Relaxed surfaces of Hg5GeSe6Cd12S12 (Cm)

Miller indices refer to the conventional cell with roughly a = 15.6 Å, b = 12.6 Å, c = 10.0 Å, beta = 105.4°. A slab's termination, or an adsorbate's site, needn't be the most stable one. Unless it was free, the lattice is the bulk crystal's, which may come from another functional.

A (010) slab (24 Cd, 2 Ge, 10 Hg, 24 S and 12 Se atoms), relaxed in r2SCAN+rVV10 with the first 24 atoms held:
72
Lattice="10.0208 0 0 3.969 14.9891 0 0 0 24.8651" pbc="T T F"
Hg 8.474 1.516 11.437
Ge 3.366 2.41 11.437
Se 5.884 2.602 11.437
Se 9.996 3.659 11.437
Hg 8.598 5.968 11.437
Hg 2.92 6.521 11.437
Se 10.575 7.736 11.437
Se 4.662 8.554 11.437
Hg 3.404 10.904 11.437
Hg 7.95 11.697 11.437
Se 5.338 12.673 11.437
Se 9.184 13.944 11.437
S 2.686 1.191 13.44
Cd 10.765 13.412 13.428
Cd 5.625 4.223 13.546
S 7.922 10.217 13.542
S 11.892 11.133 13.482
Cd 4.975 14.236 13.492
S 8.66 0.173 13.569
S 3.272 5.22 13.599
S 7.294 6.117 13.601
Cd 6.175 8.392 13.6
Cd 10.238 9.215 13.588
Cd 1.416 3.457 13.68
S 10.03 3.564 7.107
S 5.83 2.788 7.234
S 10.56 7.815 7.156
S 4.742 8.642 7.173
S 5.236 12.885 7.199
S 9.438 13.555 7.251
Cd 8.13 2.17 7.795
Cd 9.295 5.816 7.774
Cd 2.84 7.232 7.787
Cd 3.95 10.885 7.809
Cd 7.5 12.18 7.842
Cd 4.686 0.754 7.999
Cd 1.408 3.369 9.14
Cd 6.142 8.388 9.238
Cd 10.259 9.209 9.221
S 8.612 0.199 9.282
Cd 5.574 4.215 9.28
S 3.215 5.213 9.255
S 7.284 6.099 9.265
S 7.926 10.207 9.339
S 11.974 11.102 9.319
Cd 4.895 14.176 9.324
Cd 10.756 13.336 9.405
S 2.678 1.13 9.508
Cd 4.207 0.85 15.521
Cd 3.381 10.861 15.525
S 5.158 12.732 15.536
S 9.269 13.542 15.517
Cd 8.259 1.725 15.581
S 5.916 2.767 15.605
Cd 8.844 5.957 15.616
Cd 2.965 6.777 15.621
S 10.637 7.739 15.583
S 4.732 8.644 15.643
Cd 7.484 11.691 15.579
S 9.953 3.645 15.692
Hg 5.495 4.743 17.141
Hg 4.691 14.646 17.15
Hg 1.999 3.294 17.238
Hg 9.956 9.631 17.189
Hg 11.2 13.246 17.151
Se 7.342 6.433 17.729
Se 2.854 0.959 17.785
Ge 5.81 8.43 17.847
Se 7.567 10.244 17.802
Se 12.091 10.938 17.823
Se 8.42 0.424 17.877
Se 3.137 5.479 17.916

A (010) slab (24 Cd, 2 Ge, 10 Hg, 24 S and 12 Se atoms), relaxed in r2SCAN+rVV10:
72
Lattice="10.0208 0 0 3.969 14.9891 0 0 0 25.1049" pbc="T T F"
S 5.126 12.882 7.02
S 5.864 2.754 7.136
S 10.08 3.521 7.061
S 10.668 7.722 7.096
S 9.267 13.512 7.156
S 4.793 8.683 7.506
Cd 8.173 2.132 7.739
Cd 3.65 11.02 7.664
Cd 4.582 0.793 7.845
Cd 9.298 5.751 7.793
Cd 7.349 12.116 7.823
Cd 2.905 7.142 7.913
Hg 1.371 3.346 9.176
Hg 5.916 4.207 9.185
Hg 10.336 8.874 9.268
Hg 10.488 13.417 9.331
Hg 4.851 13.979 9.272
Se 7.332 6.353 9.353
Se 8.524 0.215 9.458
Se 3.319 5.139 9.471
Ge 5.348 9.789 9.501
Se 7.838 10.118 9.469
Se 11.84 11.093 9.506
Se 2.641 1.018 9.551
S 9.964 3.578 11.398
S 4.619 8.58 11.433
S 5.921 2.759 11.454
Cd 8.781 5.825 11.477
S 10.581 7.677 11.518
S 5.191 12.694 11.5
Cd 8.229 1.732 11.627
Cd 2.884 6.655 11.581
Cd 7.558 11.724 11.635
S 9.271 13.592 11.588
Cd 4.23 0.903 11.682
Cd 3.378 10.886 11.689
Cd 1.394 3.392 13.416
Cd 6.215 8.397 13.423
Cd 5.573 4.23 13.47
S 7.287 6.097 13.517
Cd 10.214 9.226 13.478
Cd 4.869 14.15 13.524
S 8.597 0.183 13.587
S 3.206 5.2 13.605
Cd 10.766 13.32 13.628
S 2.634 1.086 13.672
S 7.906 10.253 13.651
S 11.948 11.073 13.707
Ge 3.364 2.295 15.604
Se 5.854 2.624 15.636
Se 9.855 3.599 15.599
Se 10.508 7.709 15.647
Se 4.625 8.513 15.554
Se 5.304 12.633 15.634
Hg 8.351 1.38 15.837
Hg 8.503 5.923 15.774
Hg 2.866 6.485 15.833
Se 9.317 13.847 15.752
Hg 3.355 10.84 15.929
Hg 7.9 11.701 15.92
Cd 4.89 14.636 17.192
Cd 5.364 4.622 17.281
Cd 6.567 8.287 17.26
Cd 11.282 13.246 17.312
Cd 1.666 3.525 17.441
Cd 10.157 9.627 17.366
S 2.809 1.189 17.599
S 7.282 6.017 17.949
S 8.684 0.228 18.009
S 7.848 10.249 17.969
S 12.064 11.016 18.044
S 3.141 5.387 18.085

A (111) slab (24 Cd, 2 Ge, 10 Hg, 24 S and 12 Se atoms), relaxed in r2SCAN+rVV10 with the first 24 atoms held:
72
Lattice="9.951 0 0 -4.1278 14.9055 0 0 0 25.3379" pbc="T T F"
Hg 5.596 5.712 11.286
Hg 1.079 10.498 11.283
Hg 0.546 0.416 11.412
S 2.812 1.577 11.52
Se 8.619 2.32 11.51
S 8.036 6.502 11.499
Cd 4.992 9.508 11.529
S 3.39 11.504 11.455
Cd -0.156 4.688 11.556
Se -0.838 12.269 11.585
Cd 0.433 14.619 11.693
Se 3.658 7.299 11.831
Se 5.382 4.04 13.507
Cd 2.989 3.01 13.615
Cd -1.714 7.907 13.604
Se 0.778 8.874 13.555
S 6.444 9.684 13.639
Cd 3.531 12.812 13.612
Se 5.927 13.903 13.618
Hg 7.1 2.068 13.685
S 1.222 4.873 13.727
Hg -2.298 11.9 13.824
S 1.823 14.68 13.752
Ge 1.424 6.928 15.03
Se -1.797 6.708 7.114
Se 3.399 11.714 7.077
Se 3.024 1.437 7.222
S 8.527 2.242 7.226
S 3.741 7.148 7.304
S -0.857 12.526 7.395
Hg 4.337 9.457 7.691
Cd 0.566 0.951 7.803
Hg -0.708 4.512 7.807
Cd 5.816 5.94 7.802
Cd 1.035 11.033 7.827
Ge -0.638 14.441 8.791
Cd 7.115 2.077 9.317
S 0.714 8.991 9.282
Cd 3.085 3.006 9.374
S 5.435 4.008 9.36
Cd -1.636 7.982 9.43
S 6.411 9.685 9.419
Cd -2.368 11.886 9.367
Cd 3.596 12.989 9.382
S 5.954 13.9 9.352
S 1.272 4.797 9.466
Cd 2.473 7.063 9.501
S 1.754 14.753 9.461
S 2.74 1.562 15.704
Cd 5.603 5.449 15.712
S 7.951 6.461 15.701
Cd 4.921 9.448 15.675
S 3.297 11.427 15.721
Cd 0.469 0.447 15.814
S 8.551 2.211 15.808
Cd -0.341 4.488 15.825
S 3.673 7.191 15.819
Cd 0.998 10.362 15.805
Cd 0.263 14.512 15.773
S -0.804 12.186 15.858
Cd 6.568 2.032 17.329
Hg -1.547 8.396 17.348
Cd -2.823 11.875 17.333
Hg 3.121 3.5 17.417
Hg 3.688 13.435 17.372
Cd 1.8 6.971 17.779
S 5.428 4.136 17.876
S 6.01 13.979 17.913
S 0.693 9.148 18.038
Se 6.215 9.574 17.98
Se 1.56 14.644 18.071
Se 0.945 4.581 18.18

A (131) slab (36 Cd, 3 Ge, 15 Hg, 36 S and 18 Se atoms), relaxed in r2SCAN+rVV10 with the first 36 atoms held:
108
Lattice="12.636 0 0 0.0072 20.5033 0 0 0 23.7583" pbc="T T F"
Hg 1.302 7.142 10.809
Hg 1.307 13.723 10.807
Cd 9.43 0.053 10.893
Se 1.075 2.601 10.937
Cd 5.291 13.805 10.908
Cd 9.485 13.759 10.912
S 9.395 16.283 10.901
S 5.181 16.372 10.912
Hg 1.18 20.43 10.881
Cd 5.297 0.09 10.964
S 5.262 2.614 11.048
S 9.396 2.584 11.034
Cd 5.291 6.887 11.018
Cd 9.525 6.97 10.95
S 5.152 9.418 10.975
S 9.465 9.538 11.044
Se 1.004 16.328 10.979
Se 0.754 9.627 11.12
S 7.432 6.033 12.05
Se 11.698 6.074 12.08
Cd 3.058 10.316 12.102
Cd 7.196 10.328 12.057
Se 11.652 12.751 12.107
S 3.275 12.868 12.141
S 7.37 12.884 12.052
Cd 7.335 17.183 12.072
S 7.392 19.71 12.106
Se 11.591 19.704 12.144
Cd 3.2 3.514 12.217
Hg 11.517 3.461 12.182
S 3.201 6.041 12.151
S 3.242 19.718 12.196
Cd 7.354 3.482 12.255
Hg 11.382 17.063 12.262
Cd 3.148 17.163 12.342
Ge 10.164 10.893 12.952
Se 7.525 16.891 6.805
Se 7.355 2.849 7.135
S 11.627 16.34 7.127
S 3.117 2.746 7.188
S 3.088 9.649 7.229
Se 7.521 9.726 7.169
S 11.527 2.81 7.294
S 11.604 9.673 7.305
S 3.307 16.543 7.441
Hg 6.733 14.787 7.658
Hg 7.829 0.507 7.814
Cd 3.152 7.301 7.837
Cd 3.27 0.437 7.907
Hg 7.483 7.328 7.918
Cd 11.473 14.044 7.927
Cd 11.691 0.508 7.965
Cd 11.624 7.36 7.976
Cd 3.125 14.156 7.969
Cd 1.042 3.487 8.407
Hg 5.261 9.975 8.39
S 1.036 12.905 8.406
Se 5.309 12.878 8.442
Cd 9.531 16.961 8.388
Cd 0.945 17.107 8.362
S 1.129 19.702 8.409
Se 5.295 6.01 8.502
S 1.076 6.065 8.451
S 9.325 13.045 8.51
Se 5.436 19.605 8.473
S 9.694 19.619 8.55
Hg 5.162 3.231 8.561
Cd 9.493 3.493 8.618
S 9.565 6.071 8.567
Cd 1.056 10.295 8.587
Cd 9.641 10.542 8.611
Ge 3.87 17.757 9.349
S 3.005 9.363 14.505
S 11.35 9.497 14.524
Se 7.315 16.222 14.531
Cd 3.087 0.143 14.601
S 3.221 2.753 14.643
Hg 7.43 6.601 14.56
Cd 3.054 6.762 14.591
Cd 11.553 6.877 14.595
Se 7.132 9.371 14.605
Hg 7.411 13.408 14.562
Cd 3.076 13.7 14.584
Hg 7.4 20.44 14.623
Cd 11.571 0.053 14.686
S 11.557 2.636 14.66
Se 7.202 2.705 14.745
Cd 11.528 13.655 14.677
S 3.085 16.29 14.69
S 11.535 16.255 14.696
Cd 0.896 10.636 14.934
Cd 1.024 3.879 15.185
Cd 9.438 17.544 15.208
Cd 0.982 17.56 15.184
Hg 5.222 17.601 15.249
Cd 9.482 3.875 15.293
Hg 4.912 10.741 15.251
Cd 9.157 10.653 15.564
Se 5.21 5.889 15.829
S 1.023 12.906 15.778
S 0.983 6.2 15.879
S 9.503 6.222 15.919
S 1.054 19.877 15.855
S 9.493 19.858 15.904
S 9.459 13.034 16.011
Se 5.23 13.099 16.022
Se 5.215 19.977 16.046
Ge 5.1 3.455 16.126

A (010) slab (48 Cd, 4 Ge, 20 Hg, 48 S and 24 Se atoms), relaxed in r2SCAN+rVV10:
144
Lattice="10.0208 0 0 -2.0829 29.9782 0 0 0 26.8566" pbc="T T F"
Se 3.223 5.632 6.887
Se 2.962 1.151 7.003
Ge 5.874 8.441 7.028
Se 2.011 10.83 6.992
Se 7.398 6.466 7.139
Se 7.681 10.261 7.065
Hg 0.662 0.219 7.22
Se 6.219 29.743 7.237
Hg 2.043 3.471 7.604
Hg 5.522 4.752 7.727
Hg -0.157 9.255 7.83
Hg 0.598 12.484 8.074
Cd 8.204 1.658 8.946
S -0.076 3.602 9.087
S 5.108 12.876 9.069
S 3.95 18.578 9.103
S 5.915 2.803 9.225
Cd 3.088 6.8 9.233
Cd 3.562 10.902 9.199
S -0.199 17.812 9.218
S 4.481 22.82 9.152
S -1.333 23.635 9.157
S -0.779 27.855 9.213
S 3.377 28.605 9.172
Cd 4.242 0.793 9.32
Cd 8.81 5.859 9.292
S 4.855 8.662 9.257
Cd 7.196 11.588 9.334
S 0.669 7.615 9.434
S 9.075 13.52 9.525
Cd 2.09 17.174 9.836
Cd 3.21 20.839 9.779
Cd 6.782 22.251 9.784
Cd 7.882 25.893 9.771
Cd 1.509 27.213 9.847
Cd 8.578 15.928 10.068
Cd 1.339 3.348 11.148
Cd 5.334 18.386 11.146
S 8.64 0.334 11.173
S 3.232 5.165 11.196
Cd 4.861 14.052 11.223
Cd 0.048 23.419 11.239
Cd 4.183 24.281 11.178
S 7.284 6.035 11.311
S 7.946 10.218 11.338
S 2.007 11.076 11.274
S 2.516 15.148 11.257
Cd -0.511 19.256 11.287
S 7.143 20.212 11.254
S 1.206 21.112 11.275
S 1.84 25.214 11.333
S 5.9 26.153 11.274
Cd 4.749 28.484 11.259
Cd -1.168 29.237 11.295
S 2.706 1.157 11.396
Cd 5.594 4.129 11.371
Cd 6.252 8.333 11.374
Cd 0.269 9.228 11.365
Cd 0.773 13.25 11.524
S 6.551 16.086 11.501
Hg 8.478 1.254 13.428
Ge 3.317 2.37 13.428
Se 5.839 2.503 13.428
Se -0.019 3.545 13.428
Hg 8.667 5.804 13.428
Hg 2.886 6.298 13.428
Se 0.569 7.672 13.428
Se 4.618 8.422 13.428
Hg 3.433 10.762 13.428
Hg 7.79 11.714 13.428
Se 5.233 12.696 13.428
Se -0.843 13.913 13.428
Hg 2.381 16.463 13.428
Ge 7.231 17.407 13.428
Se -0.254 17.611 13.428
Se 3.888 18.631 13.428
Hg 2.562 21.078 13.428
Hg 6.885 21.574 13.428
Se 4.509 22.83 13.428
Se -1.433 23.602 13.428
Hg 7.262 26.047 13.428
Hg 1.941 26.715 13.428
Se -0.743 27.738 13.428
Se 3.299 28.866 13.428
Cd 0.773 13.25 15.333
S 6.551 16.086 15.356
S 2.706 1.157 15.46
Cd 5.594 4.129 15.486
S 7.284 6.035 15.545
Cd 6.252 8.333 15.482
Cd 0.269 9.228 15.492
S 7.946 10.218 15.519
S 1.84 25.214 15.524
S 2.007 11.076 15.582
Cd 4.861 14.052 15.634
S 2.516 15.148 15.6
Cd -0.511 19.256 15.569
S 7.143 20.212 15.603
S 1.206 21.112 15.582
Cd 0.048 23.419 15.618
S 5.9 26.153 15.583
Cd 4.749 28.484 15.597
Cd -1.168 29.237 15.561
S 8.64 0.334 15.683
Cd 1.339 3.348 15.708
S 3.232 5.165 15.661
Cd 5.334 18.386 15.71
Cd 4.183 24.281 15.678
Cd 8.578 15.928 16.788
Cd 2.09 17.174 17.02
Cd 1.509 27.213 17.01
Cd 3.21 20.839 17.078
Cd 6.782 22.251 17.073
Cd 7.882 25.893 17.086
S 9.075 13.52 17.331
S 0.669 7.615 17.423
Cd 4.242 0.793 17.537
Cd 7.196 11.588 17.522
S 5.915 2.803 17.631
Cd 8.81 5.859 17.565
Cd 3.088 6.8 17.623
S 4.855 8.662 17.599
S -0.199 17.812 17.639
S -0.779 27.855 17.644
Cd 3.562 10.902 17.658
S 4.481 22.82 17.705
S -1.333 23.635 17.699
S 3.377 28.605 17.685
S -0.076 3.602 17.77
S 5.108 12.876 17.788
S 3.95 18.578 17.754
Cd 8.204 1.658 17.911
Hg 0.598 12.484 18.782
Hg -0.157 9.255 19.026
Hg 5.522 4.752 19.13
Hg 2.043 3.471 19.252
Hg 0.662 0.219 19.636
Se 6.219 29.743 19.62
Se 7.398 6.466 19.718
Ge 5.874 8.441 19.829
Se 7.681 10.261 19.791
Se 2.962 1.151 19.854
Se 2.011 10.83 19.865
Se 3.223 5.632 19.97
